Relaxed structures: CaI2 on PtSeS

In the stack, the two sheets are strained by up to about 3% to share a cell.

The stack (Ca12I24Pt19S19Se19), relaxed in r2SCAN+rVV10:
93
Lattice="15.6221 0 0 -7.8111 13.5292 0 0 0 23.7178" pbc="T T F"
Se 2.052 0.23 6.992
Se 8.228 0.943 6.97
Se 14.393 1.661 6.995
Se 4.927 2.367 6.969
Se 11.111 3.087 6.979
Se 1.639 3.794 6.991
Se 7.812 4.515 6.962
Se -1.641 5.223 6.998
Se 4.513 5.939 6.977
Se 10.693 6.652 6.985
Se 1.23 7.359 6.997
Se 7.396 8.08 6.983
Se -2.055 8.783 6.999
Se 4.11 9.499 6.995
Se -5.346 10.208 6.996
Se 0.825 10.915 6.994
Se 6.987 11.633 6.997
Se -2.468 12.334 6.987
Se 3.708 13.053 6.992
Pt 6.17 0.712 8.337
Pt 9.045 2.85 8.328
Pt 5.754 4.271 8.326
Pt 8.63 6.41 8.339
Pt 0.001 0 8.366
Pt 12.335 1.426 8.358
Pt 2.879 2.133 8.351
Pt -0.411 3.559 8.367
Pt 11.921 4.987 8.355
Pt 2.466 5.694 8.356
Pt -0.822 7.121 8.369
Pt 5.342 7.832 8.352
Pt -4.113 8.546 8.363
Pt 2.056 9.257 8.366
Pt 8.22 9.97 8.363
Pt -1.231 10.682 8.363
Pt 4.934 11.394 8.368
Pt -4.521 12.105 8.362
Pt 1.648 12.819 8.352
S 4.124 0.479 9.581
S 10.272 1.199 9.576
S 0.829 1.897 9.6
S 6.992 2.615 9.551
S 13.148 3.327 9.595
S 3.711 4.028 9.573
S 9.853 4.746 9.567
S 0.412 5.457 9.601
S 6.575 6.159 9.565
S -2.884 6.885 9.599
S 3.29 7.585 9.593
S 9.447 8.301 9.59
S 0.003 9.022 9.604
S 6.165 9.724 9.597
S -3.285 10.447 9.6
S 2.877 11.158 9.599
S -6.576 11.868 9.603
S -0.405 12.591 9.582
S 5.754 13.297 9.603
I 2.899 0.168 13.18
I 10.73 0.155 13.185
I -0.992 2.421 13.171
I 6.814 2.42 13.213
I 2.902 4.69 13.189
I 10.74 4.677 13.195
I -0.99 6.935 13.169
I 6.825 6.949 13.197
I -4.892 9.193 13.174
I 2.912 9.193 13.173
I -0.999 11.433 13.181
I 6.821 11.447 13.166
Ca 0.307 0.169 14.938
Ca 8.122 0.163 14.944
Ca 4.208 2.424 14.945
Ca 12.031 2.422 14.941
Ca 0.305 4.681 14.938
Ca 8.124 4.682 14.947
Ca -3.591 6.938 14.939
Ca 4.212 6.939 14.941
Ca 0.31 9.187 14.937
Ca 8.124 9.195 14.94
Ca -3.597 11.443 14.939
Ca 4.218 11.441 14.938
I 5.516 0.168 16.707
I 13.329 0.169 16.707
I 1.61 2.425 16.707
I 9.424 2.424 16.706
I -2.292 4.68 16.707
I 5.516 4.681 16.706
I 1.611 6.936 16.707
I 9.425 6.936 16.707
I -2.293 9.189 16.708
I 5.517 9.191 16.707
I -6.2 11.444 16.707
I 1.611 11.443 16.707
